Relaxed structures from a DFT study of Si3Ge (P-4m2) with As on 0.694% of the Si sites (2.5×10²⁰ cm⁻³); ordered alloy, periodic array of neutral dopants, site beside 2 Si and 2 Ge, at the undoped r2SCAN lattice

They can include metastable forms, forms that only their symmetry keeps from distorting, and reference structures, such as a clean host or a free molecule. Many lattices were held, and may come from another functional.

A doped cell (1 As, 48 Ge and 143 Si atoms), relaxed in r2SCAN on the undoped crystal's lattice:
192
Lattice="15.5421 0 0 0 15.5421 0 0 0 16.4779" pbc="T T T"
Ge 3.895 3.893 0.002
Ge 7.771 3.888 0.001
Ge 11.647 3.893 0.002
Ge 3.887 7.773 -0.001
Ge 7.771 7.772 -0.001
Ge 11.655 7.773 -0.001
Ge 3.887 11.654 -0.001
Ge 7.771 11.655 -0.001
Ge 11.655 11.654 -0.001
Ge 3.895 15.535 0.002
Ge 7.771 15.54 0.001
Ge 11.647 15.535 0.002
As 0 1.943 1.401
Si 3.897 1.943 1.391
Si 7.771 1.943 1.4
Si 11.645 1.943 1.391
Si 0 5.848 1.426
Si 3.891 5.834 1.405
Si 7.771 5.831 1.403
Si 11.651 5.834 1.405
Si 0 9.714 1.408
Si 3.887 9.714 1.405
Si 7.771 9.714 1.404
Si 11.655 9.714 1.405
Si 0 13.58 1.426
Si 3.891 13.594 1.405
Si 7.771 13.597 1.403
Si 11.651 13.594 1.405
Si 1.952 5.836 2.749
Si 5.831 5.831 2.748
Si 9.711 5.831 2.748
Si 13.59 5.836 2.749
Si 1.945 9.714 2.745
Si 5.829 9.714 2.746
Si 9.713 9.714 2.746
Si 13.597 9.714 2.745
Si 1.952 13.591 2.749
Si 5.831 13.597 2.748
Si 9.711 13.597 2.748
Si 13.59 13.591 2.749
Si 1.993 1.943 2.785
Si 5.832 1.943 2.752
Si 9.71 1.943 2.752
Si 13.549 1.943 2.785
Si 1.938 3.902 4.098
Si 5.83 3.887 4.087
Si 9.712 3.887 4.087
Si 13.605 3.902 4.098
Si 1.945 7.777 4.093
Si 5.829 7.773 4.089
Si 9.713 7.773 4.089
Si 13.597 7.777 4.093
Si 1.945 11.651 4.093
Si 5.829 11.655 4.089
Si 9.713 11.655 4.089
Si 13.597 11.651 4.093
Si 1.938 15.526 4.098
Si 5.83 15.54 4.087
Si 9.712 15.54 4.087
Si 13.605 15.526 4.098
Ge 0 -0.001 5.505
Ge 3.891 0.003 5.494
Ge 7.771 -0.001 5.494
Ge 11.651 0.003 5.494
Ge 0 3.887 5.505
Ge 3.891 3.883 5.494
Ge 7.771 3.886 5.494
Ge 11.651 3.883 5.494
Ge 0 7.774 5.492
Ge 3.888 7.773 5.494
Ge 7.771 7.773 5.493
Ge 11.654 7.773 5.494
Ge 0 11.654 5.492
Ge 3.888 11.654 5.494
Ge 7.771 11.655 5.493
Ge 11.654 11.654 5.494
Si 0 1.943 6.904
Si 3.886 1.943 6.899
Si 7.771 1.943 6.896
Si 11.656 1.943 6.899
Si 0 5.835 6.901
Si 3.885 5.83 6.896
Si 7.771 5.83 6.896
Si 11.657 5.83 6.896
Si 0 9.714 6.899
Si 3.886 9.714 6.9
Si 7.771 9.714 6.899
Si 11.656 9.714 6.9
Si 0 13.593 6.901
Si 3.885 13.598 6.896
Si 7.771 13.598 6.896
Si 11.657 13.598 6.896
Si 1.945 1.943 8.242
Si 5.83 1.943 8.24
Si 9.712 1.943 8.24
Si 13.598 1.943 8.242
Si 1.944 5.829 8.239
Si 5.829 5.828 8.238
Si 9.713 5.828 8.238
Si 13.598 5.829 8.239
Si 1.943 9.714 8.24
Si 5.829 9.714 8.241
Si 9.713 9.714 8.241
Si 13.599 9.714 8.24
Si 1.944 13.598 8.239
Si 5.829 13.6 8.238
Si 9.713 13.6 8.238
Si 13.598 13.598 8.239
Si 1.944 -0.001 9.58
Si 5.83 -0.001 9.58
Si 9.712 -0.001 9.58
Si 13.599 -0.001 9.58
Si 1.944 3.887 9.58
Si 5.83 3.886 9.58
Si 9.712 3.886 9.58
Si 13.599 3.887 9.58
Si 1.942 7.772 9.582
Si 5.828 7.77 9.581
Si 9.714 7.77 9.581
Si 13.6 7.772 9.582
Si 1.942 11.656 9.582
Si 5.828 11.658 9.581
Si 9.714 11.658 9.581
Si 13.6 11.656 9.582
Ge 3.887 -0.001 10.982
Ge 7.771 0 10.987
Ge 11.655 -0.001 10.982
Ge 0 3.888 10.983
Ge 3.887 3.887 10.982
Ge 7.771 3.886 10.987
Ge 11.655 3.887 10.982
Ge 0 7.773 10.986
Ge 3.885 7.771 10.984
Ge 7.771 7.77 10.985
Ge 11.657 7.771 10.984
Ge 0 11.655 10.986
Ge 3.885 11.656 10.984
Ge 7.771 11.658 10.985
Ge 11.657 11.656 10.984
Ge 0 15.54 10.983
Si 0 1.943 12.382
Si 3.892 1.943 12.383
Si 7.771 1.943 12.389
Si 11.651 1.943 12.383
Si 0 5.829 12.388
Si 3.888 5.828 12.388
Si 7.771 5.829 12.389
Si 11.654 5.828 12.388
Si 0 9.714 12.392
Si 3.887 9.714 12.388
Si 7.771 9.714 12.387
Si 11.655 9.714 12.388
Si 0 13.599 12.388
Si 3.888 13.6 12.388
Si 7.771 13.599 12.389
Si 11.654 13.6 12.388
Si 1.944 1.943 13.718
Si 5.829 1.943 13.731
Si 9.713 1.943 13.731
Si 13.598 1.943 13.718
Si 1.942 5.834 13.728
Si 5.829 5.83 13.731
Si 9.713 5.83 13.731
Si 13.6 5.834 13.728
Si 1.944 9.714 13.73
Si 5.829 9.714 13.73
Si 9.713 9.714 13.73
Si 13.598 9.714 13.73
Si 1.942 13.594 13.728
Si 5.829 13.597 13.731
Si 9.713 13.597 13.731
Si 13.6 13.594 13.728
Si 1.968 0.005 15.061
Si 5.833 -0.001 15.07
Si 9.709 -0.001 15.07
Si 13.575 0.005 15.061
Si 1.968 3.881 15.061
Si 5.833 3.886 15.07
Si 9.709 3.886 15.07
Si 13.575 3.881 15.061
Si 1.946 7.772 15.074
Si 5.829 7.772 15.073
Si 9.713 7.772 15.073
Si 13.596 7.772 15.074
Si 1.946 11.655 15.074
Si 5.829 11.655 15.073
Si 9.713 11.655 15.073
Si 13.596 11.655 15.074
Ge 0 3.96 16.427
Ge 0 15.467 16.427
Ge 0 7.775 16.471
Ge 0 11.652 16.471

A doped cell (1 As, 48 Ge and 143 Si atoms), relaxed in r2SCAN on the undoped crystal's lattice:
192
Lattice="15.5421 0 0 0 15.5421 0 0 0 16.4779" pbc="T T T"
Ge 7.773 3.888 0.001
Ge 11.654 3.888 0.001
Ge 7.773 7.773 -0.002
Ge 11.655 7.773 -0.002
Ge 7.773 11.654 -0.002
Ge 11.655 11.654 -0.002
Ge 7.773 15.539 0.001
Ge 11.654 15.539 0.001
Si 3.942 1.943 1.363
Si 7.775 1.943 1.398
Si 11.653 1.943 1.398
Si 15.486 1.943 1.363
Si 3.894 5.838 1.404
Si 7.774 5.831 1.402
Si 11.653 5.831 1.402
Si 15.534 5.838 1.404
Si 3.888 9.714 1.406
Si 7.772 9.714 1.404
Si 11.655 9.714 1.404
Si 15.54 9.714 1.406
Si 3.894 13.59 1.404
Si 7.774 13.596 1.402
Si 11.653 13.596 1.402
Si 15.534 13.59 1.404
As 1.943 1.943 2.746
Si 9.714 1.943 2.75
Si 1.943 5.842 2.729
Si 5.834 5.834 2.746
Si 9.714 5.831 2.747
Si 13.594 5.834 2.746
Si 1.943 9.714 2.743
Si 5.831 9.714 2.746
Si 9.714 9.714 2.746
Si 13.597 9.714 2.746
Si 1.943 13.585 2.729
Si 5.834 13.594 2.746
Si 9.714 13.597 2.747
Si 13.594 13.594 2.746
Si 5.842 1.943 2.763
Si 13.585 1.943 2.763
Si 1.943 3.942 4.13
Si 5.838 3.894 4.088
Si 9.714 3.888 4.087
Si 13.59 3.894 4.088
Si 1.943 7.775 4.095
Si 5.831 7.774 4.09
Si 9.714 7.772 4.089
Si 13.596 7.774 4.09
Si 1.943 11.653 4.095
Si 5.831 11.653 4.09
Si 9.714 11.655 4.089
Si 13.596 11.653 4.09
Si 1.943 15.486 4.13
Si 5.838 15.534 4.088
Si 9.714 15.54 4.087
Si 13.59 15.534 4.088
Ge 3.905 0.006 5.502
Ge 7.777 -0.001 5.497
Ge 11.651 -0.001 5.497
Ge 15.523 0.006 5.502
Ge 3.905 3.88 5.502
Ge 7.777 3.886 5.497
Ge 11.651 3.886 5.497
Ge 15.523 3.88 5.502
Ge 3.888 7.773 5.492
Ge 7.773 7.773 5.494
Ge 11.654 7.773 5.494
Ge 15.539 7.773 5.492
Ge 3.888 11.654 5.492
Ge 7.773 11.655 5.494
Ge 11.654 11.655 5.494
Ge 15.539 11.654 5.492
Si 0 1.943 6.909
Si 3.886 1.943 6.909
Si 7.773 1.943 6.898
Si 11.655 1.943 6.898
Si 0.002 5.834 6.898
Si 3.883 5.834 6.898
Si 7.772 5.831 6.898
Si 11.655 5.831 6.898
Si 0 9.714 6.899
Si 3.886 9.714 6.899
Si 7.772 9.714 6.899
Si 11.656 9.714 6.899
Si 0.002 13.594 6.898
Si 3.883 13.594 6.898
Si 7.772 13.597 6.898
Si 11.655 13.597 6.898
Si 1.943 1.943 8.247
Si 5.834 1.943 8.243
Si 9.714 1.943 8.242
Si 13.594 1.943 8.243
Si 1.943 5.828 8.24
Si 5.83 5.827 8.238
Si 9.714 5.829 8.241
Si 13.598 5.827 8.238
Si 1.943 9.714 8.239
Si 5.829 9.714 8.239
Si 9.714 9.714 8.242
Si 13.599 9.714 8.239
Si 1.943 13.599 8.24
Si 5.83 13.6 8.238
Si 9.714 13.599 8.241
Si 13.598 13.6 8.238
Si 5.829 -0.001 9.582
Si 9.714 -0.001 9.582
Si 13.598 -0.001 9.582
Si 1.943 3.888 9.584
Si 5.829 3.887 9.582
Si 9.714 3.886 9.582
Si 13.598 3.887 9.582
Si 1.943 7.772 9.582
Si 5.827 7.771 9.58
Si 9.714 7.77 9.583
Si 13.6 7.771 9.58
Si 1.943 11.656 9.582
Si 5.827 11.657 9.58
Si 9.714 11.657 9.583
Si 13.6 11.657 9.58
Si 1.943 15.54 9.584
Ge -0.002 -0.002 10.985
Ge 3.887 -0.002 10.985
Ge 7.772 0 10.986
Ge 11.656 0 10.986
Ge -0.002 3.887 10.985
Ge 3.887 3.887 10.985
Ge 7.772 3.886 10.986
Ge 11.656 3.886 10.986
Ge 0 7.772 10.985
Ge 3.886 7.772 10.985
Ge 7.77 7.77 10.985
Ge 11.658 7.77 10.985
Ge 0 11.656 10.985
Ge 3.886 11.656 10.985
Ge 7.77 11.658 10.985
Ge 11.658 11.658 10.985
Si 3.888 1.943 12.386
Si 7.772 1.943 12.389
Si 11.656 1.943 12.389
Si 15.54 1.943 12.386
Si -0.001 5.829 12.389
Si 3.887 5.829 12.389
Si 7.771 5.827 12.39
Si 11.657 5.827 12.39
Si -0.001 9.714 12.389
Si 3.886 9.714 12.389
Si 7.77 9.714 12.387
Si 11.657 9.714 12.387
Si -0.001 13.598 12.389
Si 3.887 13.598 12.389
Si 7.771 13.6 12.39
Si 11.657 13.6 12.39
Si 1.943 1.943 13.723
Si 5.828 1.943 13.73
Si 9.714 1.943 13.732
Si 13.599 1.943 13.73
Si 1.943 5.834 13.727
Si 5.827 5.83 13.732
Si 9.714 5.829 13.731
Si 13.6 5.83 13.732
Si 1.943 9.714 13.729
Si 5.829 9.714 13.73
Si 9.714 9.714 13.728
Si 13.599 9.714 13.73
Si 1.943 13.594 13.727
Si 5.827 13.598 13.732
Si 9.714 13.599 13.731
Si 13.6 13.598 13.732
Si 1.943 0 15.061
Si 5.834 0.002 15.072
Si 9.714 0 15.072
Si 13.594 0.002 15.072
Si 1.943 3.886 15.061
Si 5.834 3.883 15.072
Si 9.714 3.886 15.072
Si 13.594 3.883 15.072
Si 1.943 7.773 15.073
Si 5.831 7.772 15.073
Si 9.714 7.772 15.071
Si 13.597 7.772 15.073
Si 1.943 11.655 15.073
Si 5.831 11.655 15.073
Si 9.714 11.656 15.071
Si 13.597 11.655 15.073
Ge 0.006 3.905 16.469
Ge 3.88 3.905 16.469
Ge -0.001 7.777 16.474
Ge 3.886 7.777 16.474
Ge -0.001 11.651 16.474
Ge 3.886 11.651 16.474
Ge 0.006 15.523 16.469
Ge 3.88 15.523 16.469
